Relaxed surfaces of TaNb4Cu15S20 (P-4)

Miller indices refer to the conventional cell with roughly a = 12.3 Å, c = 5.5 Å. A slab's termination, or an adsorbate's site, needn't be the most stable one. Unless it was free, the lattice is the bulk crystal's, which may come from another functional.

A (001) slab (30 Cu, 8 Nb, 40 S and 2 Ta atoms), relaxed in r2SCAN with the first 25 atoms held:
80
Lattice="12.2656 0 0 0 12.2656 0 0 0 25.8706" pbc="T T F"
S 1.787 0.596 11.524
S 5.567 1.857 11.527
S 9.147 3.05 11.527
S 0.664 4.311 11.527
S 4.243 5.504 11.527
S 8.022 6.761 11.527
S 11.602 7.955 11.527
S 3.118 9.216 11.527
S 6.698 10.409 11.527
S 10.479 11.67 11.524
Cu 0 0 12.935
Cu 7.357 2.453 12.935
Cu 2.453 4.908 12.935
Cu 9.812 7.357 12.935
Cu 4.908 9.812 12.935
S 7.955 0.664 14.344
S 11.67 1.787 14.347
S 3.05 3.118 14.344
S 6.761 4.243 14.344
S 10.409 5.567 14.344
S 1.857 6.698 14.344
S 5.504 8.022 14.344
S 9.216 9.147 14.344
S 0.596 10.479 14.347
S 4.311 11.602 14.344
Cu 2.477 4.892 7.684
Cu 9.788 7.373 7.684
S 10.397 5.557 8.833
S 1.869 6.708 8.833
S 7.972 0.608 8.938
S 11.649 1.821 8.915
S 3.062 3.093 8.858
S 6.746 4.287 8.914
S 5.519 7.979 8.914
S 9.204 9.173 8.858
S 0.617 10.445 8.915
S 4.293 11.658 8.938
Ta 0 0 10.144
Nb 7.361 2.441 10.136
Nb 4.904 9.825 10.136
Cu 6.133 0 10.227
Cu 9.806 1.226 10.222
Cu 1.187 2.47 10.206
Cu 4.934 3.71 10.219
Nb 2.459 4.902 10.223
Cu 8.539 4.916 10.221
Cu 0 6.133 10.169
Cu 3.727 7.35 10.221
Nb 9.806 7.364 10.223
Cu 7.332 8.555 10.219
Cu 11.079 9.795 10.206
Cu 2.46 11.04 10.222
Ta 0 0 15.644
Cu 1.189 2.491 15.643
Nb 7.353 2.461 15.641
Cu 4.915 3.73 15.642
Cu 8.55 4.936 15.637
Cu 0 6.133 15.63
Cu 3.715 7.33 15.637
Cu 7.351 8.536 15.642
Nb 4.912 9.805 15.641
Cu 11.077 9.775 15.643
Cu 6.133 0 15.696
Cu 9.807 1.235 15.69
Nb 2.445 4.91 15.731
Nb 9.821 7.356 15.731
Cu 2.458 11.031 15.69
S 0.601 4.301 16.941
S 11.664 7.965 16.941
S 1.802 0.611 17.029
S 5.542 1.867 17.035
S 9.16 3.074 17.03
S 4.293 5.523 16.952
S 7.972 6.743 16.952
S 3.106 9.191 17.03
S 6.724 10.399 17.035
S 10.463 11.655 17.029
Cu 0 0 18.187
Cu 7.348 2.485 18.181
Cu 4.917 9.781 18.181

A (100) slab (30 Cu, 8 Nb, 40 S and 2 Ta atoms), relaxed in r2SCAN with the first 26 atoms held:
80
Lattice="10.9704 0 0 0 12.2656 0 0 0 27.1656" pbc="T T F"
S 4.151 6.698 11.726
S 9.636 6.698 11.726
S 1.331 0.596 11.796
S 6.816 0.596 11.796
Cu 0 2.459 12.354
Cu 5.485 2.459 12.354
S 1.334 4.311 12.919
S 6.819 4.311 12.919
S 4.154 10.479 12.987
S 9.64 10.479 12.987
Ta 0 0 13.583
Cu 2.743 0 13.583
Ta 5.485 0 13.583
Cu 8.228 0 13.583
Cu -0.001 6.133 13.583
Cu 5.484 6.133 13.583
S 4.154 1.787 14.179
S 9.64 1.787 14.179
S 1.334 7.955 14.247
S 6.819 7.955 14.247
Cu 0 9.806 14.812
Cu 5.485 9.806 14.812
S 4.151 5.567 15.439
S 9.636 5.567 15.439
S 1.331 11.67 15.369
S 6.816 11.67 15.369
S 2.674 10.19 7.537
S 1.641 1.938 7.713
S 5.705 1.088 7.777
S 10.027 8.253 7.991
Nb 4.716 11.411 8.345
Cu 0.268 0.562 8.444
Nb 0.438 9.974 8.674
Cu 8.542 9.712 8.822
Cu 5.683 2.972 8.994
Cu 0.504 3.225 9.008
S 6.907 4.9 9.216
S 1.352 5.441 9.328
S 6.303 9.727 9.281
S 9.746 11.555 9.316
Cu 2.95 10.055 9.809
Cu 0.006 7.412 9.89
S 3.736 12.166 10.167
S 9.748 3.034 10.508
Cu 5.122 8.262 10.466
S 4.099 3.093 10.636
S 1.205 9.167 10.765
Nb 5.524 4.869 11.041
Cu 5.428 10.945 11.044
Cu 8.25 4.728 11.102
Nb 0.007 4.908 11.11
Cu 2.746 4.927 11.121
Cu 10.913 11.005 11.164
Cu 5.428 1.261 16.002
Cu 8.232 7.339 16.044
Cu 10.913 1.321 16.122
Nb 0.039 7.397 16.125
Nb 5.492 7.358 16.056
Cu 2.765 7.537 16.064
S 6.69 3.099 16.401
S 9.585 9.173 16.53
Cu 10.607 4.004 16.7
S 4.263 9.232 16.658
S 9.221 0.099 16.999
Cu 5.491 4.854 17.275
Cu 8.435 2.211 17.356
S 4.261 0.71 17.85
S 6.837 6.824 17.837
S 0.818 2.539 17.885
S 1.422 7.365 17.949
Cu 5.99 9.04 18.158
Cu 0.197 9.294 18.171
Cu 3.056 2.554 18.343
Nb 5.923 2.292 18.491
Cu 5.754 11.704 18.722
Nb 10.202 0.854 18.82
S 4.542 4.013 19.174
S 0.22 11.177 19.389
S 7.126 10.328 19.453
S 8.159 2.076 19.629

A (001) slab (30 Cu, 8 Nb, 40 S and 2 Ta atoms), relaxed in r2SCAN with the first 40 atoms held:
80
Lattice="12.2656 0 0 0 12.2656 0 0 0 24.4622" pbc="T T F"
S 1.787 0.596 10.115
S 5.567 1.857 10.119
S 9.147 3.05 10.119
S 0.664 4.311 10.118
S 4.243 5.504 10.119
S 8.022 6.761 10.119
S 11.602 7.955 10.118
S 3.118 9.216 10.119
S 6.698 10.409 10.119
S 10.479 11.67 10.115
Cu 0 0 11.527
Cu 7.357 2.453 11.527
Cu 2.453 4.908 11.527
Cu 9.812 7.357 11.527
Cu 4.908 9.812 11.527
S 7.955 0.664 12.935
S 11.67 1.787 12.939
S 3.05 3.118 12.935
S 6.761 4.243 12.935
S 10.409 5.567 12.935
S 1.857 6.698 12.935
S 5.504 8.022 12.935
S 9.216 9.147 12.935
S 0.596 10.479 12.939
S 4.311 11.602 12.935
Ta 0 0 14.27
Cu 6.133 0 14.27
Cu 9.806 1.229 14.27
Cu 1.229 2.459 14.269
Nb 7.357 2.454 14.27
Cu 4.905 3.681 14.27
Nb 2.454 4.909 14.269
Cu 8.585 4.905 14.269
Cu 0 6.133 14.269
Cu 3.681 7.36 14.269
Nb 9.812 7.357 14.269
Cu 7.36 8.585 14.27
Nb 4.909 9.812 14.27
Cu 11.037 9.806 14.269
Cu 2.459 11.037 14.27
S 7.97 0.615 7.537
S 11.657 1.824 7.527
S 3.067 3.07 7.537
S 6.745 4.294 7.539
S 10.426 5.517 7.54
S 1.84 6.749 7.54
S 5.521 7.972 7.539
S 9.199 9.196 7.537
S 0.608 10.442 7.527
S 4.296 11.651 7.537
Ta 0 0 8.741
Nb 7.357 2.454 8.734
Nb 2.454 4.909 8.734
Nb 9.812 7.357 8.734
Nb 4.909 9.812 8.734
Cu 6.133 0 8.804
Cu 9.807 1.231 8.796
Cu 1.227 2.46 8.795
Cu 4.905 3.681 8.804
Cu 8.585 4.905 8.804
Cu 0 6.133 8.804
Cu 3.68 7.361 8.804
Cu 7.36 8.584 8.804
Cu 11.038 9.806 8.795
Cu 2.458 11.035 8.796
S 1.805 0.602 15.66
S 5.551 1.852 15.672
S 9.163 3.054 15.673
S 0.648 4.306 15.673
S 4.26 5.51 15.672
S 8.006 6.755 15.672
S 11.617 7.96 15.673
S 3.103 9.211 15.673
S 6.715 10.414 15.672
S 10.461 11.664 15.66
Cu 0 0 16.823
Cu 7.355 2.457 16.828
Cu 2.453 4.912 16.827
Cu 9.812 7.353 16.827
Cu 4.911 9.809 16.828

A (120) slab (30 Cu, 8 Nb, 40 S and 2 Ta atoms), relaxed in r2SCAN with the first 25 atoms held:
80
Lattice="5.4852 0 0 0 27.4267 0 0 0 25.8693" pbc="T T F"
S 4.151 1.334 11.527
S 1.334 4.15 11.525
S 4.151 6.818 11.524
S 1.331 9.639 11.523
S 4.154 12.302 11.523
S 1.334 15.124 11.525
S 4.151 17.792 11.526
S 1.334 20.608 11.524
S 4.151 23.276 11.524
S 1.334 26.092 11.527
Cu 0.001 0 12.935
Cu 0.001 5.485 12.933
Cu 0 10.97 12.94
Cu 5.484 16.456 12.934
Cu 0 21.942 12.927
S 1.334 1.336 14.343
S 4.151 4.151 14.341
S 1.334 6.82 14.341
S 4.151 9.637 14.344
S 1.334 12.304 14.344
S 4.151 15.12 14.342
S 1.334 17.789 14.342
S 4.154 20.61 14.345
S 1.331 23.273 14.345
S 4.151 26.094 14.344
Cu 5.482 0.017 7.677
Cu 5.482 16.439 7.678
S 1.34 1.36 8.845
S 4.143 15.095 8.846
S 1.335 17.803 8.832
S 4.149 26.08 8.837
S 4.103 4.112 8.92
S 1.368 6.851 8.938
S 4.132 9.607 8.927
S 1.366 12.33 8.915
S 4.107 20.574 8.928
S 1.38 23.316 8.927
Nb 5.483 5.495 10.133
Ta 0.001 10.963 10.148
Nb 0.001 21.941 10.138
Nb 0.003 0.004 10.217
Cu 2.744 0.002 10.171
Cu 5.433 2.758 10.22
Cu 2.74 5.494 10.225
Cu 0.004 8.221 10.225
Cu 2.745 10.959 10.215
Cu 0.049 13.704 10.22
Cu 2.741 16.454 10.172
Nb 5.483 16.451 10.219
Cu 5.443 19.209 10.22
Cu 2.743 21.942 10.23
Cu 0.04 24.673 10.223
Nb 5.484 5.504 15.636
Cu 0.051 8.246 15.628
Cu 2.742 10.971 15.635
Cu 5.446 13.7 15.639
Nb 0 16.451 15.645
Cu 2.742 21.938 15.643
Cu 5.438 24.674 15.64
Nb 0.003 27.417 15.646
Cu 5.477 2.747 15.687
Cu 2.742 5.501 15.681
Nb 5.484 10.973 15.726
Cu 2.743 16.452 15.692
Cu 0.042 19.201 15.65
Ta 5.484 21.937 15.718
Cu 2.742 27.417 15.686
S 1.381 9.595 16.939
S 4.104 12.346 16.938
S 1.365 20.583 16.949
S 4.138 6.863 17.012
S 1.342 15.097 17.028
S 4.146 17.806 17.032
S 4.118 23.305 16.951
S 1.345 26.055 17.019
S 4.139 1.334 17.053
S 1.342 4.152 17.055
Cu 5.475 5.529 18.178
Cu 0.003 16.45 18.183
Cu 5.484 27.384 18.186

A (130) slab (45 Cu, 12 Nb, 60 S and 3 Ta atoms), relaxed in r2SCAN with the first 82 atoms held:
120
Lattice="5.4852 0 0 0 38.7872 0 0 0 31.1933" pbc="T T F"
Ta 0 23.272 11.718
Cu 2.743 23.272 11.718
S 1.334 33.001 11.674
S 1.334 13.543 11.762
S 4.151 10.903 12.139
Cu 0 20.551 12.106
S 4.151 30.214 12.075
S 1.334 8.114 12.534
Nb 0 17.84 12.493
Cu 2.743 17.84 12.493
S 1.334 27.572 12.451
S 4.154 24.779 12.848
S 4.151 5.472 12.912
Cu -0.001 15.126 12.882
Cu 0 34.52 12.875
S 1.331 22.142 13.224
S 1.334 2.685 13.312
Nb 0 12.412 13.272
Cu 2.743 12.412 13.271
S 4.151 19.35 13.625
S 4.151 0.044 13.69
Cu 0.001 9.697 13.657
Cu 5.484 29.09 13.657
Nb 0 6.982 14.043
Cu 2.743 6.982 14.043
S 1.334 16.709 14.003
S 1.331 36.039 14.09
Cu -0.001 4.268 14.432
S 4.151 13.921 14.403
Cu 0 23.661 14.44
S 4.154 33.402 14.466
Nb 0 1.554 14.821
Cu 2.743 1.554 14.821
S 1.334 11.279 14.781
S 1.334 30.609 14.863
S 4.151 8.491 15.176
Cu 0.001 18.229 15.207
S 4.151 27.967 15.24
Cu 0 37.63 15.208
S 1.334 5.85 15.553
S 1.334 25.179 15.641
Ta 0 34.908 15.597
Cu 2.743 34.908 15.597
S 4.151 3.063 15.953
Cu 0.001 12.8 15.986
S 4.151 22.539 16.018
Cu 0 32.187 15.985
S 1.334 0.421 16.33
S 1.334 19.75 16.413
Nb 0 29.476 16.372
Cu 2.743 29.476 16.372
S 4.154 36.415 16.727
Cu 0 7.369 16.754
S 4.151 17.108 16.79
Cu -0.001 26.762 16.761
S 1.331 33.778 17.103
S 1.334 14.321 17.19
Nb 0 24.048 17.15
Cu 2.743 24.048 17.15
Cu 5.484 1.939 17.536
Cu 0.001 21.333 17.536
S 4.151 30.986 17.504
S 4.151 11.68 17.568
Nb 0 18.618 17.922
Cu 2.743 18.618 17.922
S 1.334 28.345 17.882
S 1.331 8.888 17.969
S 4.154 6.251 18.345
Cu -0.001 15.904 18.311
S 4.151 25.557 18.282
Cu 0 35.297 18.318
S 1.334 3.458 18.742
Nb 0 13.19 18.7
Cu 2.743 13.19 18.7
S 1.334 22.916 18.659
S 4.151 0.816 19.119
Cu 0 10.479 19.087
S 4.151 20.127 19.054
S 1.334 17.487 19.431
Ta 0 7.757 19.475
Cu 2.743 7.757 19.475
S 1.334 36.816 19.519
Cu 0.198 33.462 7.707
S 1.458 35.062 8.512
S 4.2 32.526 9.051
Cu 0.001 22.956 9.2
S 1.388 29.877 9.509
S 4.108 27.16 9.885
Cu 0.001 17.445 9.988
Cu 2.774 34.035 10.144
S 1.343 24.429 10.191
Nb 0.03 34.171 10.155
S 4.141 21.75 10.528
Cu 0.055 31.428 10.606
S 1.348 18.975 10.916
Nb 0.001 28.707 10.891
Cu 2.746 28.712 10.985
S 4.131 16.303 11.335
S 4.117 35.552 11.301
Cu 5.437 26.013 11.375
Cu 0.007 6.614 11.535
S 4.124 14.709 19.732
Cu 5.471 24.391 19.66
Cu 5.443 5.023 19.83
S 4.057 34.172 19.827
S 1.362 12.01 20.134
Cu 2.741 2.321 20.206
Nb 5.483 2.341 20.299
S 4.137 9.284 20.638
Cu 0.053 38.417 20.585
S 1.339 6.613 21.022
Cu 2.683 35.673 21.041
Nb 5.42 35.723 20.952
S 4.102 3.86 21.305
Cu 5.386 33.182 21.296
S 1.378 1.138 21.695
Cu 0.003 8.125 21.985
S 4.084 37.208 22.184
S 1.248 34.46 22.557
Cu 5.338 35.934 23.499
